Relaxed crystal structures

KBe2P2 (I4/mmm), relaxed in r2SCAN:
{"group": "I4/mmm", "cell": {"a": 3.482, "c": 14.417}, "sites": [["K", "2a", 0, 0, 0], ["Be", "4d", 0, 0.5, 0.25], ["P", "4e", 0, 0, 0.3442]]}
